Relaxed structures: GaAs0.25Sb0.75/InAs on InP(001)

Each layer is strained to the substrate's lattice, and an alloy is one quasirandom cell.

A superlattice of the two layers (As30Ga24In24Sb18), relaxed in r2SCAN:
96
Lattice="8.3226 0 0 0 8.3226 0 0 0 37.2059" pbc="T T T"
Ga 4.152 4.137 0.732
Ga 0.006 4.169 0.686
Ga 4.067 0.025 0.818
Ga 0.083 8.321 0.778
As 2.054 0.023 2.275
Sb 6.257 0.014 2.282
Sb 6.263 4.144 2.271
Sb 2.058 4.16 2.279
Ga 2.075 6.35 3.726
Ga 1.993 2 3.78
Ga 6.241 6.24 3.808
Ga 6.346 2.079 3.868
As 0.025 2.063 5.296
Sb 4.15 2.065 5.293
Sb 0.016 6.256 5.341
Sb 4.14 6.259 5.342
Ga 0.001 0.118 6.803
Ga 0.014 4.041 6.784
Ga 4.164 0.029 6.894
Ga 4.144 4.133 6.87
Sb 2.062 0.057 8.414
Sb 6.264 0.062 8.415
Sb 2.059 4.1 8.415
Sb 6.259 4.107 8.412
Ga 2.066 6.241 9.88
Ga 6.259 6.258 9.902
Ga 2.08 2.078 10.076
Ga 6.24 2.07 10.096
As 0.015 2.062 11.462
As 4.143 2.063 11.464
Sb 0.015 6.26 11.462
Sb 4.148 6.257 11.458
Ga 4.159 4.046 12.903
Ga 0.002 4.06 12.877
Ga 0.079 0.102 12.963
Ga 4.07 0.115 12.98
As 2.06 0.079 14.44
Sb 6.25 0.066 14.463
Sb 2.065 4.121 14.452
Sb 6.258 4.094 14.459
Ga 2.081 6.361 15.838
Ga 6.234 6.242 15.931
Ga 1.995 2.002 16.012
Ga 6.345 2.077 16.123
Sb 0.022 6.261 17.439
As 0.036 2.054 17.513
Sb 4.142 2.057 17.524
Sb 4.132 6.265 17.456
In 0.002 0.058 19.208
In 0.032 4.094 19.163
In 4.13 4.175 19.27
In 4.165 8.305 19.318
As 2.052 0.004 20.832
As 6.276 0.006 20.831
As 2.049 4.152 20.828
As 6.271 4.153 20.768
In 2.078 2.078 22.413
In 6.246 2.097 22.393
In 2.054 6.239 22.398
In 6.271 6.223 22.376
As 4.168 6.236 23.939
As 4.167 2.082 23.972
As 8.318 2.082 23.982
As 8.318 6.235 23.993
In 4.163 4.168 25.541
In 4.164 8.311 25.536
In 8.321 0 25.558
In 0.001 4.155 25.564
As 2.088 4.159 27.127
As 6.237 4.159 27.126
As 2.087 8.319 27.127
As 6.237 8.319 27.126
In 2.083 2.081 28.707
In 6.241 2.078 28.701
In 2.082 6.237 28.707
In 6.242 6.238 28.701
As 4.166 2.085 30.283
As 8.319 2.085 30.285
As 4.166 6.234 30.279
As 8.319 6.234 30.279
In 4.163 8.32 31.845
In 4.178 4.161 31.867
In 8.306 4.164 31.873
In 8.321 8.317 31.851
As 2.085 4.168 33.423
As 2.085 8.314 33.416
As 6.238 8.316 33.425
As 6.238 4.169 33.482
In 2.079 2.079 34.976
In 6.24 2.053 35.023
In 2.097 6.243 35.002
In 6.226 6.273 35.048
As 0.021 2.06 36.589
As 4.136 2.059 36.594
As 0.023 6.268 36.588
As 4.138 6.263 36.646
